Relaxed structures: CrMo on amorphous HfO2

The learned potential PET-MAD made the oxide and the electrode by melting and quenching. DFT then relaxed the atoms toward forces of 0.1 eV/Å.

A periodic stack of oxide and electrode (Cr44Hf42Mo44O84), relaxed in r2SCAN:
214
Lattice="10.5 0 0 0 10.5 0 0 0 26.2575" pbc="T T T"
Hf 5.93 4.016 0.029
Hf 4.338 10.206 0.036
Hf 1.037 1.53 0.19
Hf 2.189 4.72 0.465
Hf 10.225 8.813 0.475
Hf 7.693 1.31 0.65
O 7.84 5.265 0.591
O 0.109 5.266 0.752
O 5.761 2.144 0.925
O 9.65 2.111 0.886
O 8.755 10.078 1.169
O 0.963 10.302 1.301
O 1.293 7.866 1.492
O 6.674 7.308 1.655
O 6.295 10.248 1.653
O 9.302 7.558 1.77
O 1.451 2.742 1.906
O 3.705 9.455 1.852
O 5.607 4.672 1.993
O 7.728 2.947 2.252
O 2.147 5.364 2.352
Hf 7.785 8.839 2.499
Hf 7.334 5.562 2.56
Hf 0.482 6.381 2.593
O 3.99 1.442 2.746
Hf 9.73 3.016 2.767
Hf 5.593 2.845 2.939
Hf 1.983 9.219 2.89
O 9.372 4.976 3.278
Hf 5.048 10.26 3.297
Hf 2.37 2.386 3.601
O 1.395 0.476 3.929
O 9.03 9.501 3.989
O 7.869 6.902 4.059
O 1.028 7.746 4.102
O 6.428 9.037 4.076
O 6.179 1.346 4.175
O 9.063 1.82 4.191
O 3.979 3.512 4.157
O 0.749 3.203 4.439
O 6.987 4.201 4.44
O 3.594 9.233 4.378
O 4.845 6.181 4.967
Hf 10.19 0.401 5.085
Hf 8.53 5.387 5.354
Hf 7.387 2.242 5.643
Hf 7.887 8.809 5.625
Hf 4.42 7.892 5.705
O 0.072 5.533 5.794
Hf 4.46 4.485 5.953
O 8.112 0.363 6.107
O 10.208 9.188 6.273
O 5.612 2.865 6.412
O 8.878 3.567 6.351
Hf 0.697 7.365 6.384
O 8.505 7.034 6.48
O 2.634 7.3 6.476
O 6.058 8.748 6.502
O 0.532 1.533 6.564
Hf 0.631 3.615 6.557
O 2.624 3.974 6.642
Mo 7.695 0.492 8.241
Mo 5.77 3.202 8.434
Mo 5.539 5.783 8.446
Mo 9.848 9.349 8.35
Cr 0.721 1.254 8.461
Mo 8.521 3.274 8.538
Mo 3.362 7.24 8.487
Mo 8.514 7.343 8.493
Mo 5.599 8.737 8.503
Mo 3.08 3.859 8.826
Mo 2.86 9.799 9.225
Cr 0.555 7.564 9.392
Mo 0.543 3.254 9.547
Mo 5.105 0.525 9.658
Cr 9.366 1.18 9.727
Cr 9.473 5.694 9.873
Cr 7.306 4.472 10.083
Cr 1.714 5.564 10.065
Cr 7.474 9.531 10.089
Cr 2.588 1.729 10.366
Mo 6.904 6.928 10.384
Mo 4.343 5.277 10.523
Mo 0.748 9.977 10.563
Mo 7.16 1.85 10.697
Cr 2.59 7.932 10.824
Cr 4.555 2.612 10.947
Cr 4.814 8.459 10.898
Cr 9.367 8.023 11.073
Mo 9.473 3.367 11.537
Cr 2.089 3.842 11.729
Cr 8.864 10.307 11.867
Cr 0.609 1.476 12.017
Mo 0.49 6.191 12.035
Mo 3.346 0.016 12.052
Cr 5.96 0.146 12.059
Cr 6.724 3.917 12.222
Cr 7.122 8.512 12.341
Mo 8.212 5.874 12.546
Mo 5.597 6.311 12.655
Mo 2.884 6.59 12.815
Mo 1.165 8.987 12.925
Cr 4.359 4.229 12.989
Cr 5.614 2.041 13.24
Cr 3.032 2.274 13.186
Mo 8.289 2.188 13.452
Mo 9.205 8.081 13.645
Mo 4.705 8.718 13.572
Mo 9.784 4.569 13.998
Cr 0.567 2.567 14.088
Mo 9.863 0.159 14.157
Mo 7.185 10.201 14.23
Cr 1.851 0.5 14.409
Cr 6.712 4.333 14.479
Mo 2.272 4.574 14.464
Mo 0.63 6.861 14.839
Mo 6.768 7.404 14.759
Mo 4.404 0.524 14.883
Cr 2.664 8.754 14.955
Cr 4.542 3.206 15.205
Mo 4.616 5.974 15.225
Cr 6.606 1.937 15.569
Cr 8.726 5.964 15.695
Cr 2.571 2.355 15.859
Cr 8.713 3.204 16.022
Cr 0.609 9.312 15.989
Cr 8.825 8.659 16.09
Cr 0.476 1.526 16.242
Cr 8.789 0.723 16.285
Cr 0.561 4.264 16.333
Cr 2.382 6.609 16.466
Mo 4.477 8.586 16.644
Cr 6.574 9.948 16.652
Mo 6.152 4.154 16.935
Cr 2.571 0.138 16.984
Cr 3.268 4.28 17.083
Mo 6.918 6.989 17.276
Mo 10.277 7.006 17.337
Cr 4.679 1.266 17.388
Mo 8.487 4.703 17.82
Mo 7.133 1.52 18.004
Mo 4.191 6.409 18.033
Mo 2.05 8.544 17.983
Cr 8.085 9.083 18.107
Mo 10.227 10.419 18.124
Cr 1.383 4.878 18.233
Cr 1.83 2.631 18.327
Mo 9.979 2.583 18.337
Cr 4.844 9.946 18.596
O 6.64 5.376 18.778
O 0.36 6.261 19.373
O 8.938 3.884 19.87
O 2.672 1.971 19.967
Hf 6.581 7.427 19.963
Hf 1.768 0.157 20.13
O 4.544 7.034 20.076
O 8.389 8.428 20.054
O 7.074 1.72 20.167
Hf 6.86 3.902 20.275
O 1.903 8.485 20.262
O 6.165 9.535 20.261
O 10.217 10.158 20.346
Hf 10.36 7.977 20.454
O 3.791 10.121 20.505
O 4.939 3.349 20.684
Hf 0.02 4.785 20.768
Hf 5.146 1.158 20.892
Hf 8.093 10.377 20.929
Hf 2.966 3.443 21.299
O 6.748 5.852 21.279
Hf 3.663 8.237 21.331
O 1.968 5.309 21.466
O 0.774 3.021 21.584
O 9.592 6.399 21.651
O 1.584 0.281 22.299
O 8.997 1.179 22.305
O 7.316 3.664 22.288
O 6.522 0.669 22.418
O 3.906 1.808 22.394
O 0.214 8.495 22.459
O 8.114 9.033 22.622
O 4.772 8.906 22.9
Hf 0.22 1.722 22.965
O 4.367 5.892 23.028
O 2.575 7.642 23.037
Hf 6.331 5.353 23.176
O 2.681 3.676 23.416
Hf 2.063 5.596 23.488
Hf 9.388 7.433 23.552
Hf 7.609 2.201 23.658
O 6.474 7.369 23.8
Hf 1.539 9.352 23.8
Hf 6.56 9.576 23.834
O 9.517 2.974 23.994
O 0.145 5.647 24.062
O 5.71 3.407 24.195
Hf 3.975 2.337 24.398
O 8.14 5.672 24.372
Hf 4.308 7.43 24.45
O 0.541 0.515 24.718
O 5.13 0.649 24.678
O 0.386 8.188 24.927
O 7.653 0.547 24.982
O 3.104 9.076 25.162
O 8.507 8.281 25.308
O 2.752 6.136 25.354
Hf 9.52 4.432 25.454
O 5.489 5.852 25.458
O 7.714 3.073 25.628
O 1.046 3.409 25.577
O 5.622 8.673 25.642
O 2.975 1.224 25.896
Hf 7.102 7.012 25.904
O 3.868 3.703 26.101

A periodic stack of oxide and electrode (Cr44Hf42Mo44O84), relaxed in r2SCAN:
214
Lattice="10.5 0 0 0 10.5 0 0 0 26.1465" pbc="T T T"
O 6.841 0.999 0.124
Hf 8.207 5.559 0.107
O 9.715 0.273 0.166
O 4.035 3.662 0.203
Hf 2.933 1.938 0.384
O 1.414 5.943 0.422
Hf 6.227 2.981 0.736
O 8.175 3.635 0.918
Hf 5.385 10.361 0.884
Hf 5.646 6.991 0.983
O 4.18 8.678 1.005
O 1.421 8.486 1.155
O 6.836 8.902 1.214
O 3.776 6.254 1.305
O 9.432 8.334 1.399
O 9.68 5.546 1.471
O 2.153 0.485 1.673
O 4.69 1.711 1.674
Hf 10.399 3.648 1.729
Hf 0.122 10.075 1.832
O 2.002 3.091 1.908
O 7.314 6.325 1.953
Hf 0.501 6.914 2.202
O 5.503 4.275 2.316
O 10.3 1.684 2.405
Hf 3.489 4.563 2.36
O 7.016 2.253 2.762
Hf 7.883 8.23 2.907
O 5.445 10.226 2.911
O 8.736 10.185 2.922
O 0.973 5.011 3.213
O 5.415 7.675 3.231
Hf 3.769 8.9 3.188
Hf 7.189 4.548 3.432
Hf 2.006 1.478 3.497
O 2.16 7.561 3.503
O 9.096 3.632 3.66
O 9.621 7.362 3.74
Hf 8.654 1.479 3.777
Hf 5.315 1.614 3.812
O 0.854 10.166 3.846
O 3.595 2.892 3.914
O 3.723 5.481 4.107
O 3.532 0.282 4.225
O 7.288 6.253 4.45
O 0.838 2.314 4.821
O 6.03 3.71 4.84
O 7.519 8.701 4.872
O 6.888 1.009 4.969
Hf 0.309 4.138 5.027
O 3.888 8.406 5.262
Hf 2.614 6.765 5.367
Hf 5.828 7.484 5.4
O 9.357 0.771 5.633
Hf 4.23 4.019 5.683
Hf 8.92 7.045 5.695
O 2.137 4.756 5.842
Hf 0.329 9.751 5.802
O 9.295 5.113 5.926
O 0.694 7.589 5.929
O 4.407 1.895 6.192
O 4.638 6.021 6.32
Hf 7.619 10.323 6.438
O 2.052 10.378 6.407
Hf 4.023 10.392 6.483
O 9.118 8.923 6.728
O 5.804 9.327 6.672
O 7.149 6.844 6.826
Mo 9.727 1.789 7.761
Mo 9.734 4.338 7.83
Mo 1.721 4.806 7.875
Cr 3.856 2.068 8.061
Mo 0.821 7.044 8.053
Cr 1.837 0.409 8.253
Mo 5.53 5.75 8.41
Mo 7.904 7.471 8.592
Mo 9.586 9.608 8.73
Cr 5.959 9.668 8.686
Cr 1.231 2.671 8.914
Cr 3.901 3.884 9.112
Cr 1.349 8.972 9.288
Mo 7.639 0.821 9.486
Mo 3.175 6.812 9.504
Cr 3.932 10.074 9.544
Cr 5.109 1.532 9.839
Cr 8.796 2.928 9.911
Cr 0.068 0.956 10.047
Cr 6.5 3.477 9.975
Cr 9.758 7.495 10.048
Cr 5.629 7.953 9.956
Mo 10.375 5.167 10.22
Mo 7.633 5.705 10.346
Cr 2.715 1.917 10.468
Cr 2.386 4.718 10.677
Cr 5.045 5.7 10.661
Cr 7.724 8.799 10.75
Cr 2.011 10.112 10.953
Mo 1.443 7.376 11.443
Mo 0.537 3.011 11.469
Cr 4.54 3.464 11.541
Mo 6.047 10.118 11.624
Cr 3.841 8.455 11.695
Mo 10.079 9.536 11.685
Cr 6.596 2.167 11.916
Cr 9.056 1.402 12.072
Cr 8.792 3.829 12.178
Mo 4.013 0.895 12.383
Mo 8.96 6.664 12.366
Cr 1.151 1.058 12.523
Mo 6.312 7.338 12.469
Mo 3.699 5.74 12.729
Cr 2.702 3.187 12.827
Mo 6.589 4.675 12.88
Mo 0.764 5.284 12.911
Mo 2.159 9.529 13.42
Mo 7.853 9.364 13.558
Mo 10.419 8.034 13.848
Cr 4.833 8.638 13.776
Mo 7.67 2.164 14.105
Mo 0.293 2.984 14.258
Mo 4.718 3.126 14.286
Cr 2.523 7.236 14.292
Cr 5.654 0.604 14.387
Cr 8.955 4.601 14.435
Mo 10.156 0.252 14.56
Cr 2.489 4.597 14.742
Cr 5.102 6.106 14.683
Cr 7.75 6.686 14.693
Mo 2.519 1.336 14.942
Cr 0.168 6.173 15.222
Cr 6.842 4.28 15.498
Cr 3.703 9.791 15.57
Mo 6.284 8.956 15.788
Cr 8.152 0.426 15.861
Mo 1.399 8.808 16.077
Mo 9.007 8.276 16.201
Cr 8.622 2.771 16.415
Cr 4.273 7.567 16.373
Mo 5.609 1.44 16.509
Cr 2.468 6.094 16.482
Cr 0.216 1.516 16.587
Cr 2.531 3.087 16.648
Mo 0.376 4.295 16.699
Mo 4.6 4.664 16.737
Cr 6.618 6.516 16.664
Cr 8.645 5.535 16.929
Mo 10.193 10.019 17.62
Mo 2.633 0.632 17.675
Cr 6.997 4.195 17.77
Mo 0.268 6.846 17.893
Mo 7.347 9.803 17.985
Mo 2.729 8.143 18.084
Mo 4.678 9.951 18.148
Mo 8.144 1.629 18.354
Mo 2.375 5.012 18.604
Mo 4.655 6.216 18.593
Hf 0.584 2.502 19.162
O 6.823 2.942 19.25
Hf 8.055 6.581 19.464
O 1.894 1.105 19.602
O 7.283 8.452 19.614
O 9.981 7.284 19.662
O 6.174 5.724 20.068
O 9.372 2.115 20.155
O 5.064 10.189 20.15
O 1.43 4.104 20.272
O 4.073 2.823 20.637
Hf 5.82 3.863 20.745
Hf 3.494 0.851 20.824
Hf 0.593 6.078 20.948
O 8.979 5.576 21.125
Hf 6.627 9.372 21.271
O 8.765 10.099 21.311
O 2.626 6.086 21.599
Hf 8.539 1.536 21.909
O 7.385 3.317 21.913
O 2.627 9.714 21.852
Hf 2.728 3.882 22.03
O 6.682 0.747 22.112
O 0.691 7.813 22.079
O 2.207 1.954 22.259
O 5.023 8.161 22.335
O 4.693 4.386 22.507
Hf 2.852 7.845 22.622
O 7.728 8.148 22.551
O 0.493 4.841 22.684
Hf 9.747 9.027 22.742
O 4.391 0.834 22.89
Hf 8.652 4.662 22.853
O 0.325 0.172 23.327
O 9.443 2.777 23.306
O 6.878 5.528 23.546
Hf 2.592 0.342 23.654
Hf 6.291 7.458 23.797
O 8.305 0.555 24.097
Hf 6.031 0.918 24.096
O 2.748 4.103 24.123
O 1.984 6.714 24.225
O 2.813 8.977 24.427
Hf 4.83 4.573 24.531
O 9.468 8.495 24.602
Hf 10.13 1.503 24.748
O 5.988 2.875 24.721
Hf 0.986 5.033 24.694
O 9.41 5.381 24.661
O 6.256 9.447 24.759
O 4.633 6.723 24.971
O 1.653 1.386 25.115
O 4.196 0.718 25.448
O 7.303 7.304 25.621
Hf 8.206 9.409 25.741
O 0.222 3.318 25.893
Hf 2.686 7.516 25.985
O 6.195 5.037 26.144

A periodic stack of oxide and electrode (Cr44Hf42Mo44O84), relaxed in r2SCAN:
214
Lattice="10.5 0 0 0 10.5 0 0 0 26.312" pbc="T T T"
Hf 9.119 9.047 0.055
Hf 4.938 5.367 0.346
O 2.663 7.561 0.262
Hf 1.004 0.671 0.534
Hf 7.901 3.48 0.597
O 9.217 0.467 0.818
Hf 3.824 2.514 0.826
O 7.222 8.899 0.914
O 5.248 0.878 1.012
O 6.957 5.245 1.023
O 9.109 7.154 0.998
O 0.386 9.124 1.209
O 1.786 2.932 1.373
Hf 0.704 7.076 1.492
O 5.214 7.066 1.517
Hf 3.817 8.778 1.554
O 2.513 10.292 1.649
O 9.603 3.265 1.743
O 4.221 4.31 1.857
O 7.233 2.184 2.031
Hf 7.225 7.085 2.007
O 0.527 1.155 2.57
Hf 8.943 1.236 2.655
O 2.334 7.8 2.796
O 3.979 2.022 2.876
Hf 5.8 1.059 3.038
O 0.578 5.63 3.007
Hf 0.701 3.366 3.166
O 4.689 9.707 3.237
O 7.509 10.413 3.237
Hf 0.94 9.768 3.372
O 10.261 8.095 3.481
O 8.22 5.711 3.559
Hf 4.301 3.774 3.86
O 6.792 7.823 3.872
O 2.37 4.317 3.971
O 9.168 2.729 4.139
O 4.561 5.75 4.117
O 6.158 2.979 4.227
Hf 2.557 6.368 4.204
O 9.717 0.093 4.429
Hf 9.761 6.582 4.73
Hf 7.802 4.156 4.809
O 2.22 10.075 4.773
O 0.958 2.442 5.031
Hf 7.675 9.463 5.049
O 5.865 0.568 5.118
Hf 4.127 9.72 5.207
O 3.747 7.737 5.282
Hf 5.663 6.926 5.381
O 1.161 6.602 5.573
O 4.03 3.083 5.791
Hf 9.573 1.687 5.935
O 9.409 4.858 5.851
O 8.604 7.772 5.897
O 6.511 5.191 6.004
O 5.962 8.818 6.135
O 7.693 2.677 6.38
O 8.344 0.126 6.543
Hf 5.645 2.091 6.512
Hf 2.317 2.166 6.541
O 3.837 0.683 6.661
O 0.577 1.215 7.228
Cr 1.403 6.176 7.385
Cr 6.302 5.575 7.88
Mo 8.451 7.126 7.984
Mo 9.83 4.894 8.065
Mo 5.799 8.267 8.235
Cr 7.813 0.081 8.379
Cr 2.232 4.283 8.365
Mo 7.856 2.886 8.549
Mo 3.46 6.665 8.649
Mo 10.444 10.383 8.648
Mo 4.049 0.203 8.654
Cr 0.429 2.708 8.701
Cr 4.804 4.309 8.952
Mo 0.45 7.756 9.048
Cr 3.166 2.176 9.44
Cr 7.648 4.93 9.591
Cr 8.38 8.795 9.569
Mo 5.885 1.825 9.661
Cr 1.03 5.431 9.856
Cr 8.745 1.026 10.039
Mo 2.011 9.92 10.109
Mo 6.144 9.757 10.208
Mo 6.23 6.767 10.305
Cr 0.828 1.547 10.617
Mo 3.941 8.373 10.619
Cr 2.173 3.552 10.809
Mo 9.716 3.698 10.826
Cr 3.27 5.682 10.878
Mo 9.409 6.587 10.871
Mo 5.288 4.089 11.205
Cr 1.748 7.394 11.263
Mo 10.015 9.576 11.333
Mo 3.662 0.883 11.646
Cr 7.529 2.927 11.693
Mo 7.667 8.109 12.176
Mo 7.286 0.353 12.256
Cr 7.619 5.304 12.304
Cr 9.398 1.494 12.54
Cr 5.424 8.843 12.622
Cr 5.339 2.082 12.716
Mo 0.849 5.314 12.651
Mo 4.781 6.444 12.713
Cr 1.118 0.269 12.759
Mo 1.11 2.749 12.807
Cr 3.562 3.922 13.039
Mo 3.012 8.996 13.259
Mo 0.485 7.99 13.381
Mo 9.097 3.839 13.77
Cr 6.176 4.067 13.764
Cr 9.372 10.096 13.915
Cr 5.169 0.179 14.003
Cr 2.624 6.446 13.992
Cr 2.883 1.371 14.075
Mo 8.864 6.774 14.086
Cr 6.398 6.867 14.327
Cr 7.225 9.409 14.469
Mo 7.45 1.91 14.671
Mo 2.305 3.98 14.981
Cr 1.13 10.205 15.04
Cr 4.626 5.157 15.119
Mo 0.035 1.943 15.199
Cr 4.568 2.402 15.208
Cr 4.651 8.069 15.182
Cr 7.49 5.009 15.396
Mo 0.014 5.551 15.545
Cr 2.011 8.071 15.687
Cr 3.523 10.315 15.825
Mo 9.798 8.312 15.954
Cr 6.024 0.09 16.235
Cr 6.977 8.195 16.343
Mo 8.811 0.179 16.488
Cr 2.981 6.164 16.561
Mo 2.249 1.815 16.723
Mo 6.251 3.326 16.71
Mo 9.091 3.285 16.785
Cr 5.78 6.155 17.04
Cr 1.138 4.134 17.071
Mo 1.046 9.735 17.341
Mo 8.442 6.157 17.42
Mo 4.162 8.625 17.398
Mo 3.778 4.146 17.501
Mo 0.894 6.799 17.687
Mo 4.827 1.527 17.764
Cr 8.806 8.284 18.201
Cr 6.614 9.675 18.152
Mo 7.777 1.442 18.291
Mo 0.364 1.724 18.271
Cr 6.273 7.474 18.643
O 3.619 4.523 19.544
Hf 1.584 4.547 19.641
O 0.87 10.489 19.58
O 4.164 1.667 19.743
O 0.685 6.405 19.861
Hf 1.038 8.469 19.989
O 9.415 8.5 20.036
O 1.222 2.527 20.183
Hf 5.401 5.132 20.218
O 8.089 1.12 20.299
O 5.312 7.234 20.274
Hf 2.513 0.859 20.514
O 6.393 3.382 20.56
Hf 5.933 1.376 20.742
O 2.773 9.193 20.791
O 6.378 9.836 20.888
O 9.813 4.296 20.984
Hf 9.35 6.494 21.197
O 7.388 5.584 21.291
Hf 4.697 8.849 21.327
Hf 8.396 9.686 21.261
O 2.086 4.582 21.717
O 4.256 0.433 21.91
Hf 7.986 3.643 21.871
O 0.333 7.868 21.936
O 7.881 7.896 22.12
Hf 0.685 3.172 22.194
O 4.765 5.416 22.159
O 1.807 1.398 22.42
O 6.9 1.874 22.563
O 9.673 10.261 22.761
O 9.422 2.557 22.997
O 9.402 5.715 23.059
Hf 6.494 6.478 23.075
O 5.058 8.092 23.101
O 4.083 2.939 23.55
O 6.943 4.361 23.505
Hf 3.155 4.924 23.471
Hf 0.616 8.934 23.563
Hf 3.334 0.988 23.786
O 2.277 6.734 23.758
O 2.577 9.505 23.915
O 1.356 3.878 23.972
Hf 5.999 2.706 24.182
O 5.237 0.757 24.478
Hf 9.232 1.128 24.451
O 4.721 6.079 24.724
Hf 3.579 7.839 24.726
O 7.404 6.785 24.817
O 10.129 7.885 24.898
O 7.982 9.979 24.9
Hf 9.223 6.069 24.962
O 0.178 10.25 25.143
O 7.577 1.984 25.416
O 0.107 2.102 25.602
O 9.205 4.208 25.594
O 2.721 1.386 25.72
O 3.112 4.303 25.83
Hf 6.257 10.316 25.949
Hf 1.018 3.876 25.956
O 4.714 9.055 26.01
O 5.579 3.412 26.126
O 0.574 5.775 26.306

A periodic stack of oxide and electrode (Cr44Hf42Mo44O84), relaxed in r2SCAN:
214
Lattice="10.5 0 0 0 10.5 0 0 0 26.112" pbc="T T T"
Hf 1.078 6.83 0.001
Hf 5.842 1.662 0.195
Hf 3.308 4.179 0.177
Hf 8.572 4.753 0.201
Hf 3.53 9.158 0.203
Hf 8.848 9.399 0.332
Hf 0.568 1.6 0.448
Hf 5.877 6.746 0.49
O 2.18 0.38 0.696
O 10.212 8.035 0.96
O 4.766 0.051 1.084
O 7.185 8.553 1.127
O 1.921 5.548 1.44
O 2.197 8.059 1.396
O 7.296 0.808 1.46
O 7.33 5.676 1.495
O 2.295 2.951 1.652
O 4.87 2.568 1.768
O 9.84 5.099 1.753
O 4.493 5.262 1.786
O 4.684 7.951 1.762
O 9.831 10.38 1.961
O 10.323 2.48 2.061
Hf 3.214 1.166 2.475
Hf 6.203 9.765 2.596
Hf 0.928 4.16 2.711
Hf 3.281 6.717 2.731
Hf 0.522 8.741 2.776
Hf 8.671 1.502 2.901
O 7.585 3.27 2.873
Hf 5.69 3.969 3.015
O 1.94 10.223 3.225
Hf 8.5 5.651 3.386
O 9.525 7.404 3.481
O 4.699 0.272 3.656
O 6.432 5.669 3.747
O 1.681 7.368 3.86
O 7.571 0.249 3.995
O 2.408 4.842 4.006
O 2.325 2.044 4.124
O 9.919 4.362 4.2
O 6.078 8.65 4.262
O 4.839 3.284 4.646
O 4.111 6.82 4.579
O 9.816 1.539 4.738
O 10.418 9.466 4.668
Hf 1.283 0.43 5.115
O 8.158 6.468 5.295
Hf 6.081 6.841 5.416
Hf 2.33 6.333 5.607
Hf 9.561 7.856 5.609
Hf 5.007 9.935 5.58
Hf 2.866 3.333 5.684
O 3.015 10.038 5.895
Hf 10.07 3.299 6.019
Hf 8.367 0.551 6.057
O 8.003 2.829 6.092
O 1.106 4.674 6.173
O 6.287 0.793 6.396
O 6.173 5.092 6.389
O 8.21 9.078 6.397
O 1.276 2.128 6.451
Hf 5.971 3.086 6.468
O 3.569 5.011 6.582
O 0.702 7.2 6.554
O 5.209 8.262 6.66
O 4.073 2.401 7.071
Cr 2.356 9.596 7.716
Cr 0.877 5.744 7.938
Mo 0.767 0.539 8.03
Mo 8.208 3.206 8.283
Mo 6.818 5.644 8.266
Cr 6.566 0.644 8.426
Cr 2.959 5.118 8.384
Mo 8.365 8.595 8.543
Cr 0.66 8.038 8.646
Mo 5.752 8.284 8.656
Mo 3.071 1.625 8.834
Mo 0.698 3.391 9.012
Mo 9.094 1.054 9.089
Mo 5.271 2.987 9.186
Mo 9.219 5.753 9.172
Mo 2.897 7.308 9.291
Cr 5.014 10.429 9.735
Mo 4.966 5.693 9.971
Cr 2.527 9.997 10.003
Cr 1.053 5.867 10.34
Cr 7.07 1.815 10.407
Cr 2.866 3.785 10.36
Cr 7.153 4.407 10.369
Mo 10.446 9.728 10.454
Mo 7.414 9.611 10.626
Cr 9.395 3.265 10.669
Cr 7.317 7.018 10.662
Cr 1.021 1.749 10.827
Cr 9.599 7.436 10.97
Cr 4.803 8.017 11.057
Cr 3.553 1.527 11.278
Cr 1.98 8.098 11.467
Cr 5.039 3.302 11.605
Cr 0.907 4.003 11.756
Cr 8.991 5.272 11.831
Mo 9.021 0.863 12.008
Mo 3.434 5.719 12.018
Mo 5.986 0.67 12.28
Cr 7.545 3.129 12.323
Cr 6.334 5.531 12.317
Cr 3.814 9.746 12.265
Cr 6.511 8.188 12.704
Mo 1.468 0.273 12.762
Cr 2.49 3.001 12.936
Mo 0.539 6.19 12.89
Mo 10.11 8.804 13.088
Cr 10.142 2.559 13.238
Cr 4.367 7.844 13.408
Cr 8.314 7.083 13.583
Cr 2.054 8.026 13.747
Cr 7.784 9.756 13.752
Mo 3.978 1.47 13.972
Mo 5.349 3.724 14.04
Mo 7.396 1.819 14.344
Mo 8.408 4.613 14.27
Cr 5.839 6.188 14.407
Cr 9.715 0.5 14.527
Mo 3.046 5.556 14.524
Cr 5.454 9.974 14.54
Mo 0.816 4.076 14.777
Cr 1.285 1.551 14.964
Cr 3.124 9.838 14.954
Mo 0.244 6.838 15.394
Cr 6.582 8.257 15.424
Cr 0.898 9.382 15.455
Cr 8.931 8.846 15.615
Cr 3.108 3.194 15.715
Cr 4.078 7.519 15.818
Cr 9.509 2.487 15.91
Mo 7.912 6.362 16.248
Mo 5.218 1.823 16.362
Cr 7.487 3.47 16.378
Mo 5.268 4.861 16.42
Mo 7.484 0.401 16.501
Cr 2.642 0.861 16.648
Mo 2.26 5.522 16.918
Mo 5.003 9.659 16.936
Mo 9.926 4.682 16.968
Mo 10.337 0.157 17.107
Mo 2.457 8.336 17.26
Mo 1.152 2.784 17.402
Mo 9.945 7.825 17.604
Mo 5.194 6.815 17.892
Mo 3.73 3.681 18.049
Mo 7.454 8.32 18.002
O 1.451 0.758 18.33
Mo 8.922 2.216 18.393
Mo 6.415 2.915 18.444
Mo 7.717 5.068 18.433
O 0.46 7.626 19.35
Hf 3.217 1.153 19.397
O 2.92 9.291 19.384
Hf 0.91 9.587 19.707
Hf 4.84 8.82 19.921
O 4.958 0.371 20.064
O 4.266 2.933 20.138
O 7.413 2.07 20.202
O 7.025 8.701 20.215
O 9.903 2.589 20.375
O 6.601 4.624 20.352
O 9.113 5.412 20.353
O 5.11 6.811 20.416
Hf 4.088 5.046 20.681
Hf 7.286 6.626 20.686
O 1.815 0.757 20.84
O 9.844 10.287 20.753
O 2.229 5.595 20.975
Hf 0.457 6.484 21.018
Hf 8.346 3.691 21.193
Hf 5.712 1.798 21.353
O 9.013 7.633 21.711
O 1.236 8.283 21.723
Hf 8.219 9.561 21.726
Hf 0.193 1.469 21.846
O 6.508 0.092 22.139
O 4.174 8.928 22.273
O 4.253 1.606 22.636
O 4.709 4.673 22.554
O 7.519 5.466 22.608
O 1.575 2.877 22.786
O 9.04 0.595 22.915
O 6.918 2.851 22.852
O 9.498 3.113 22.926
O 10.455 5.764 22.88
Hf 2.341 9.07 23.128
O 7.096 8.297 23.161
O 1.407 0.302 23.425
Hf 5.592 9.541 23.65
Hf 8.737 6.901 23.682
Hf 6.125 4.556 23.85
Hf 2.878 1.667 23.943
Hf 0.565 4.138 24.014
Hf 8.383 1.887 24.267
O 3.723 10.269 24.547
O 9.228 8.51 24.712
O 6.69 0.547 24.81
O 2.109 8.116 24.908
O 2.041 5.245 25.043
O 7.347 6.014 25.076
O 4.299 2.629 25.258
O 1.713 2.761 25.32
O 9.919 5.858 25.265
O 5.112 8.223 25.297
O 9.739 3.221 25.428
O 4.909 5.278 25.442
O 9.51 0.713 25.607
O 7.119 3.236 25.573
